Relaxed structures from a DFT study of the etch step (*O)3Si(OH) + HF(g) + H2O(g) → (*O)3SiF + H2O(g) + H2O(g) (HF replacing OH, with H2O as the proton's relay) on amorphous SiO2 with 4.1 OH per nm²

They can include metastable forms and reference structures, such as a clean host or a free molecule. Learned potentials proposed many of the starting structures, and made any amorphous part.

A slab (FH15O61Si29), relaxed in r2SCAN+rVV10 with the first 34 atoms held:
106
Lattice="12.0481 0 0 -0.1842 12.0409 0 0 0 25" pbc="T T F"
H 6.495 8.504 6
H 1.397 2.37 6.221
H 5.891 4.253 6.189
H 11.44 11.547 6.235
O 0.269 11.591 6.618
O 0.771 2.226 6.933
O 8.161 3.645 7.092
H 10.633 4.226 7.212
Si 6.606 3.958 7.436
Si 6.571 8.685 7.449
Si 0.771 0.764 7.654
O 7.192 10.182 7.744
H 2.94 4.14 7.884
Si 9.444 3.98 8.027
O 5.941 2.668 8.148
O 7.549 7.546 8.092
O 5.076 8.57 8.086
O 2.237 0.405 8.21
O 6.488 5.182 8.481
O 9.145 0.083 8.704
O 11.695 0.874 8.784
O 9.067 5.368 8.81
O 3.884 10.753 8.875
O 9.703 2.679 8.951
Si 7.654 6.183 8.968
Si 7.948 10.878 9.001
Si 3.326 0.06 9.347
Si 10.2 1.178 9.301
Si 4.285 9.267 9.312
O 8.806 9.659 9.647
O 2.968 8.441 9.835
O 6.863 11.426 10.101
O 5.329 9.28 10.562
O 2.308 11.819 10.685
Si 3.016 4.297 9.333
O 2.999 5.892 9.477
O 4.471 1.166 9.662
Si 5.367 2.516 9.67
O 4.391 3.753 9.986
O 1.816 3.583 10.16
O 7.314 6.414 10.535
Si 2.843 7.025 10.587
O 6.53 2.624 10.816
O 10.358 1.091 10.9
Si 9.204 9.464 11.21
O 1.408 6.79 11.311
O 10.702 9.96 11.474
O 11.738 3.277 11.554
O 4.13 7.039 11.588
Si 1.306 3.308 11.676
O 8.999 7.951 11.704
Si 7.12 11.492 11.704
O 9.059 3.183 11.763
Si 10.465 2.358 11.912
Si 4.962 8.409 11.915
O 7.982 0.864 12.031
Si 7.629 2.437 11.998
Si 7.65 7.083 11.96
Si 2.01 0.277 12.142
O 8.191 10.361 12.098
O 1.947 1.909 12.225
O 0.336 11.768 12.361
O 6.412 8.009 12.484
O 1.703 4.565 12.654
O 5.882 11.351 12.738
Si 1.187 6.112 12.778
Si 11.45 10.536 12.785
O 3.988 9.273 12.864
O 7.922 6.055 13.171
O 0.274 9.291 13.33
O 2.767 11.626 13.27
O 10.73 1.809 13.399
O 11.73 6.112 13.402
O 7.187 2.756 13.528
O 1.981 7.158 13.749
O 10.365 11.167 13.834
Si 3.379 10.289 13.968
Si 1.191 8.451 14.379
Si 5.968 11.301 14.388
Si 10.375 0.634 14.453
H 8.028 10.422 14.51
Si 8.227 6.516 14.716
O 9.695 7.236 14.709
O 8.819 0.9 14.834
Si 7.479 1.831 14.85
Si 11.179 6.631 14.865
O 2.299 9.501 14.892
O 7.142 10.277 14.864
O 4.58 10.721 14.944
O 6.289 0.751 14.979
H 7.031 8.405 15.119
O 7.1 7.463 15.341
O 0.146 7.784 15.428
O 8.335 5.179 15.648
O 11.356 0.68 15.723
O 10.993 5.419 15.921
H 7.641 3.754 15.963
H 9.257 5.073 15.961
H 11.642 1.542 16.069
O 7.531 2.786 16.153
H 11.571 4.676 16.155
F 11.665 3.075 16.889
H 8.791 2.526 17.282
H 10.769 2.849 17.33
O 9.575 2.431 17.879
H 9.644 1.49 18.076

A slab (FH15O61Si29), relaxed in r2SCAN+rVV10 with the first 34 atoms held:
106
Lattice="12.0481 0 0 -0.1842 12.0409 0 0 0 25" pbc="T T F"
H 6.495 8.504 6
H 1.397 2.37 6.221
H 5.891 4.253 6.189
H 11.44 11.547 6.235
O 0.269 11.591 6.618
O 0.771 2.226 6.933
O 8.161 3.645 7.092
H 10.633 4.226 7.212
Si 6.606 3.958 7.436
Si 6.571 8.685 7.449
Si 0.771 0.764 7.654
O 7.192 10.182 7.744
H 2.94 4.14 7.884
Si 9.444 3.98 8.027
O 5.941 2.668 8.148
O 7.549 7.546 8.092
O 5.076 8.57 8.086
O 2.237 0.405 8.21
O 6.488 5.182 8.481
O 9.145 0.083 8.704
O 11.695 0.874 8.784
O 9.067 5.368 8.81
O 3.884 10.753 8.875
O 9.703 2.679 8.951
Si 7.654 6.183 8.968
Si 7.948 10.878 9.001
Si 3.326 0.06 9.347
Si 10.2 1.178 9.301
Si 4.285 9.267 9.312
O 8.806 9.659 9.647
O 2.968 8.441 9.835
O 6.863 11.426 10.101
O 5.329 9.28 10.562
O 2.308 11.819 10.685
Si 3.016 4.296 9.333
O 3.002 5.891 9.474
O 4.471 1.166 9.661
Si 5.367 2.516 9.67
O 4.39 3.752 9.986
O 1.815 3.584 10.159
O 7.314 6.413 10.535
Si 2.844 7.024 10.583
O 6.531 2.622 10.814
O 10.357 1.091 10.9
Si 9.203 9.465 11.211
O 1.407 6.788 11.304
O 10.7 9.964 11.481
O 11.737 3.276 11.552
O 4.13 7.037 11.586
Si 1.304 3.307 11.674
O 9 7.951 11.703
Si 7.118 11.49 11.705
O 9.057 3.182 11.761
Si 10.464 2.357 11.913
Si 4.961 8.408 11.914
O 7.98 0.862 12.036
Si 7.628 2.435 11.997
Si 7.65 7.084 11.959
Si 2.01 0.277 12.143
O 8.188 10.358 12.098
O 1.947 1.909 12.224
O 0.337 11.768 12.364
O 6.41 8.007 12.484
O 1.701 4.566 12.652
O 5.88 11.346 12.738
Si 1.186 6.113 12.77
Si 11.442 10.544 12.793
O 3.985 9.27 12.862
O 7.924 6.06 13.174
O 0.259 9.295 13.345
O 2.768 11.625 13.27
O 10.727 1.815 13.401
O 11.727 6.114 13.393
O 7.181 2.758 13.525
O 1.977 7.161 13.741
O 10.36 11.181 13.838
Si 3.378 10.288 13.967
Si 1.187 8.451 14.379
Si 5.967 11.299 14.388
Si 10.375 0.647 14.467
H 8.04 10.452 14.56
Si 8.227 6.525 14.717
O 9.699 7.235 14.714
O 8.82 0.926 14.846
Si 7.469 1.837 14.851
Si 11.182 6.626 14.858
O 2.299 9.498 14.891
O 7.143 10.279 14.87
O 4.581 10.714 14.943
O 6.285 0.749 14.975
H 7.038 8.419 15.117
O 7.105 7.477 15.341
O 0.152 7.77 15.432
O 11.366 0.68 15.723
O 8.326 5.192 15.656
H 7.6 3.773 15.923
H 9.257 5.048 15.929
O 10.994 5.4 15.903
O 7.479 2.813 16.142
H 11.586 4.668 16.128
H 11.553 1.516 16.18
F 11.589 3.058 16.98
H 8.669 2.747 17.351
H 10.683 3.003 17.429
O 9.417 2.846 17.992
H 9.155 3.519 18.626

A slab (FH15O61Si29), relaxed in r2SCAN+rVV10 with the first 34 atoms held:
106
Lattice="12.0481 0 0 -0.1842 12.0409 0 0 0 25" pbc="T T F"
H 6.495 8.504 6
H 1.397 2.37 6.221
H 5.891 4.253 6.189
H 11.44 11.547 6.235
O 0.269 11.591 6.618
O 0.771 2.226 6.933
O 8.161 3.645 7.092
H 10.633 4.226 7.212
Si 6.606 3.958 7.436
Si 6.571 8.685 7.449
Si 0.771 0.764 7.654
O 7.192 10.182 7.744
H 2.94 4.14 7.884
Si 9.444 3.98 8.027
O 5.941 2.668 8.148
O 7.549 7.546 8.092
O 5.076 8.57 8.086
O 2.237 0.405 8.21
O 6.488 5.182 8.481
O 9.145 0.083 8.704
O 11.695 0.874 8.784
O 9.067 5.368 8.81
O 3.884 10.753 8.875
O 9.703 2.679 8.951
Si 7.654 6.183 8.968
Si 7.948 10.878 9.001
Si 3.326 0.06 9.347
Si 10.2 1.178 9.301
Si 4.285 9.267 9.312
O 8.806 9.659 9.647
O 2.968 8.441 9.835
O 6.863 11.426 10.101
O 5.329 9.28 10.562
O 2.308 11.819 10.685
Si 3.01 4.295 9.333
O 3.003 5.89 9.472
O 4.473 1.165 9.662
Si 5.366 2.517 9.669
O 4.384 3.749 9.987
O 1.807 3.587 10.161
O 7.31 6.415 10.534
Si 2.847 7.023 10.582
O 6.533 2.637 10.809
O 10.352 1.085 10.9
Si 9.201 9.465 11.212
O 1.411 6.791 11.302
O 10.699 9.959 11.479
O 11.736 3.259 11.569
O 4.132 7.037 11.585
Si 1.304 3.304 11.679
O 8.993 7.953 11.708
Si 7.115 11.493 11.705
O 9.062 3.175 11.785
Si 10.464 2.338 11.929
Si 4.959 8.409 11.914
O 7.971 0.869 12.022
Si 7.623 2.441 11.996
Si 7.645 7.084 11.959
Si 2.012 0.278 12.142
O 8.191 10.367 12.102
O 1.956 1.909 12.224
O 0.338 11.768 12.349
O 6.409 8.011 12.486
O 1.696 4.566 12.651
O 5.88 11.352 12.743
Si 1.183 6.113 12.766
Si 11.459 10.534 12.782
O 3.983 9.27 12.863
O 7.908 6.051 13.168
O 0.285 9.287 13.321
O 2.76 11.621 13.272
O 10.73 1.776 13.411
O 11.718 6.14 13.366
O 7.154 2.757 13.52
O 1.981 7.149 13.745
O 10.4 11.162 13.853
Si 3.371 10.284 13.968
Si 1.191 8.442 14.373
Si 5.952 11.307 14.395
Si 10.336 0.617 14.471
H 8.011 10.433 14.532
Si 8.22 6.512 14.71
O 9.688 7.228 14.69
O 8.763 0.862 14.777
Si 7.451 1.826 14.835
Si 11.175 6.629 14.84
O 2.297 9.49 14.895
O 7.124 10.285 14.881
O 4.568 10.717 14.948
O 6.248 0.762 14.985
H 7.022 8.399 15.118
O 7.099 7.459 15.345
O 0.142 7.773 15.422
O 8.335 5.178 15.646
O 11.215 0.709 15.811
O 10.999 5.373 15.845
H 7.663 3.747 15.947
H 9.266 5.05 15.925
O 7.578 2.776 16.14
H 11.639 4.907 16.408
H 10.85 1.228 16.542
H 8.944 2.521 17.138
O 9.779 2.356 17.646
F 11.917 3.71 17.627
H 11.073 3.251 17.653
H 9.511 2.065 18.522

A slab (FH15O61Si29), relaxed in r2SCAN+rVV10 with the first 34 atoms held:
106
Lattice="12.0481 0 0 -0.1842 12.0409 0 0 0 25" pbc="T T F"
H 6.495 8.504 6
H 1.397 2.37 6.221
H 5.891 4.253 6.189
H 11.44 11.547 6.235
O 0.269 11.591 6.618
O 0.771 2.226 6.933
O 8.161 3.645 7.092
H 10.633 4.226 7.212
Si 6.606 3.958 7.436
Si 6.571 8.685 7.449
Si 0.771 0.764 7.654
O 7.192 10.182 7.744
H 2.94 4.14 7.884
Si 9.444 3.98 8.027
O 5.941 2.668 8.148
O 7.549 7.546 8.092
O 5.076 8.57 8.086
O 2.237 0.405 8.21
O 6.488 5.182 8.481
O 9.145 0.083 8.704
O 11.695 0.874 8.784
O 9.067 5.368 8.81
O 3.884 10.753 8.875
O 9.703 2.679 8.951
Si 7.654 6.183 8.968
Si 7.948 10.878 9.001
Si 3.326 0.06 9.347
Si 10.2 1.178 9.301
Si 4.285 9.267 9.312
O 8.806 9.659 9.647
O 2.968 8.441 9.835
O 6.863 11.426 10.101
O 5.329 9.28 10.562
O 2.308 11.819 10.685
Si 3.025 4.288 9.324
O 3.027 5.884 9.446
O 4.471 1.163 9.661
Si 5.365 2.512 9.663
O 4.394 3.748 9.991
O 1.823 3.555 10.132
O 7.333 6.421 10.537
Si 2.858 7.013 10.557
O 6.541 2.617 10.786
O 10.354 1.099 10.903
O 1.405 6.767 11.238
Si 9.176 9.491 11.223
O 11.761 3.267 11.543
O 10.645 10.05 11.519
O 4.133 7.026 11.569
O 9.058 3.199 11.72
Si 1.33 3.289 11.654
O 9.02 7.971 11.699
Si 7.089 11.508 11.708
Si 10.463 2.381 11.897
Si 4.978 8.383 11.914
O 7.966 0.874 12.05
Si 7.633 2.454 11.969
Si 7.697 7.073 11.967
Si 1.992 0.262 12.139
O 8.128 10.351 12.108
O 1.971 1.898 12.226
O 0.305 11.802 12.377
O 6.416 7.946 12.504
O 1.766 4.555 12.6
Si 1.184 6.082 12.694
O 5.826 11.393 12.72
Si 11.382 10.61 12.84
O 4.017 9.236 12.892
O 8.063 6.025 13.133
O 11.718 6.02 13.278
O 2.719 11.568 13.261
O 10.68 1.88 13.406
O 0.155 9.341 13.408
O 7.158 2.832 13.474
O 1.907 7.163 13.682
O 10.327 11.283 13.897
Si 3.334 10.235 13.97
Si 1.08 8.411 14.362
Si 5.881 11.381 14.372
Si 10.289 0.751 14.49
Si 8.373 6.413 14.698
H 7.98 10.616 14.653
Si 7.38 1.939 14.829
O 6.168 0.861 14.912
O 8.732 1.032 14.857
Si 11.444 6.186 14.898
O 8.319 8.008 14.914
H 7.527 8.561 14.892
O 2.24 9.43 14.871
O 7.072 10.422 14.91
O 4.509 10.761 14.94
F 4.793 5.398 15.046
O 9.873 5.996 15.125
H 4.582 4.508 15.413
H 6.415 5.584 15.395
O 0.039 7.639 15.359
H 4.173 2.472 15.517
O 7.368 5.538 15.631
O 0.12 4.996 15.732
O 11.243 0.849 15.787
H 7.439 3.87 15.985
O 7.252 2.909 16.11
O 4.439 3.199 16.089
H 0.979 5.18 16.117
H 11.295 1.686 16.254
H 5.354 2.979 16.351

A slab (FH11O59Si29), relaxed in r2SCAN+rVV10 with the first 34 atoms held:
100
Lattice="12.0481 0 0 -0.1842 12.0409 0 0 0 25" pbc="T T F"
H 6.495 8.504 6
H 1.397 2.37 6.221
H 5.891 4.253 6.189
H 11.44 11.547 6.235
O 0.269 11.591 6.618
O 0.771 2.226 6.933
O 8.161 3.645 7.092
H 10.633 4.226 7.212
Si 6.606 3.958 7.436
Si 6.571 8.685 7.449
Si 0.771 0.764 7.654
O 7.192 10.182 7.744
H 2.94 4.14 7.884
Si 9.444 3.98 8.027
O 5.941 2.668 8.148
O 7.549 7.546 8.092
O 5.076 8.57 8.086
O 2.237 0.405 8.21
O 6.488 5.182 8.481
O 9.145 0.083 8.704
O 11.695 0.874 8.784
O 9.067 5.368 8.81
O 3.884 10.753 8.875
O 9.703 2.679 8.951
Si 7.654 6.183 8.968
Si 7.948 10.878 9.001
Si 3.326 0.06 9.347
Si 10.2 1.178 9.301
Si 4.285 9.267 9.312
O 8.806 9.659 9.647
O 2.968 8.441 9.835
O 6.863 11.426 10.101
O 5.329 9.28 10.562
O 2.308 11.819 10.685
Si 3.016 4.295 9.33
O 3.009 5.891 9.457
O 4.472 1.165 9.661
Si 5.367 2.515 9.672
O 4.388 3.75 9.987
O 1.811 3.587 10.154
O 7.315 6.436 10.526
Si 2.852 7.018 10.571
O 6.52 2.617 10.83
O 10.334 1.092 10.904
Si 9.203 9.473 11.211
O 1.409 6.78 11.278
O 11.728 3.267 11.537
O 10.686 10.004 11.488
O 4.14 7.023 11.57
Si 1.297 3.304 11.666
O 9.008 7.964 11.715
Si 7.101 11.48 11.703
O 9.033 3.169 11.792
Si 10.45 2.361 11.915
Si 4.964 8.395 11.91
Si 7.6 2.431 12.032
Si 7.661 7.084 11.958
Si 2.012 0.278 12.143
O 7.939 0.853 12.074
O 8.187 10.363 12.105
O 1.951 1.911 12.219
O 0.332 11.788 12.37
O 6.412 7.997 12.492
O 1.688 4.562 12.645
Si 1.168 6.112 12.743
O 5.854 11.276 12.711
O 3.958 9.241 12.847
Si 11.431 10.572 12.803
O 7.958 6.019 13.116
O 11.707 6.121 13.345
O 0.234 9.312 13.342
O 2.761 11.609 13.269
O 10.738 1.824 13.401
O 7.134 2.745 13.559
O 1.952 7.16 13.72
O 10.368 11.215 13.877
Si 3.357 10.256 13.956
H 7.974 10.275 14.338
Si 1.15 8.439 14.364
Si 5.954 11.218 14.36
Si 10.348 0.694 14.476
Si 8.234 6.313 14.702
O 9.693 7.043 14.822
O 7.146 10.215 14.831
O 6.259 0.675 14.919
O 8.805 0.975 14.873
Si 7.408 1.796 14.858
Si 11.21 6.528 14.868
O 2.265 9.485 14.882
O 4.567 10.652 14.936
H 7.097 8.21 15.224
O 8.25 4.848 15.363
O 7.125 7.257 15.388
O 0.113 7.761 15.406
O 11.339 0.919 15.734
H -0.019 4.662 15.852
O 11.283 5.263 15.872
F 7.282 2.601 16.197
H 8.347 4.747 16.31
H 11.366 0.267 16.435

A slab (FH11O59Si29), relaxed in r2SCAN+rVV10 with the first 34 atoms held:
100
Lattice="12.0481 0 0 -0.1842 12.0409 0 0 0 25" pbc="T T F"
H 6.495 8.504 6
H 1.397 2.37 6.221
H 5.891 4.253 6.189
H 11.44 11.547 6.235
O 0.269 11.591 6.618
O 0.771 2.226 6.933
O 8.161 3.645 7.092
H 10.633 4.226 7.212
Si 6.606 3.958 7.436
Si 6.571 8.685 7.449
Si 0.771 0.764 7.654
O 7.192 10.182 7.744
H 2.94 4.14 7.884
Si 9.444 3.98 8.027
O 5.941 2.668 8.148
O 7.549 7.546 8.092
O 5.076 8.57 8.086
O 2.237 0.405 8.21
O 6.488 5.182 8.481
O 9.145 0.083 8.704
O 11.695 0.874 8.784
O 9.067 5.368 8.81
O 3.884 10.753 8.875
O 9.703 2.679 8.951
Si 7.654 6.183 8.968
Si 7.948 10.878 9.001
Si 3.326 0.06 9.347
Si 10.2 1.178 9.301
Si 4.285 9.267 9.312
O 8.806 9.659 9.647
O 2.968 8.441 9.835
O 6.863 11.426 10.101
O 5.329 9.28 10.562
O 2.308 11.819 10.685
Si 3.012 4.296 9.331
O 3.008 5.891 9.458
O 4.472 1.164 9.662
Si 5.362 2.517 9.668
O 4.385 3.75 9.987
O 1.809 3.584 10.154
O 7.313 6.428 10.53
Si 2.848 7.019 10.574
O 6.527 2.623 10.813
O 10.332 1.085 10.903
Si 9.199 9.47 11.214
O 1.408 6.785 11.281
O 11.733 3.256 11.547
O 10.682 10.001 11.496
O 4.139 7.025 11.57
Si 1.301 3.31 11.672
O 8.997 7.96 11.714
Si 7.101 11.48 11.704
O 9.044 3.169 11.781
Si 10.456 2.35 11.919
Si 4.96 8.397 11.91
Si 7.608 2.439 12.006
Si 7.653 7.08 11.963
Si 2.011 0.282 12.14
O 7.931 0.858 12.078
O 8.187 10.367 12.105
O 1.958 1.915 12.221
O 0.331 11.794 12.371
O 6.408 7.999 12.494
O 1.691 4.572 12.639
O 5.855 11.284 12.715
Si 1.17 6.12 12.752
O 3.961 9.25 12.848
Si 11.433 10.572 12.806
O 7.934 6.019 13.137
O 11.709 6.156 13.34
O 0.247 9.322 13.345
O 2.757 11.617 13.272
O 10.722 1.807 13.406
O 7.139 2.775 13.532
O 1.967 7.173 13.715
O 10.384 11.222 13.889
Si 3.355 10.262 13.956
Si 1.16 8.442 14.368
H 7.995 10.316 14.445
Si 5.946 11.231 14.364
Si 10.333 0.69 14.502
Si 8.258 6.372 14.709
O 9.695 7.132 14.735
Si 7.396 1.804 14.816
O 6.242 0.7 14.912
O 8.787 0.995 14.877
Si 11.201 6.566 14.862
O 2.268 9.496 14.887
O 7.127 10.231 14.857
O 4.561 10.668 14.938
H 7.005 8.198 15.196
O 7.104 7.256 15.391
O 0.127 7.767 15.411
O 8.499 5.002 15.537
O 11.157 0.88 15.871
H 7.775 4.462 15.865
O 11.311 5.307 15.857
H -0.004 0.534 15.968
H 10.476 4.851 16.029
F 7.253 2.716 16.099
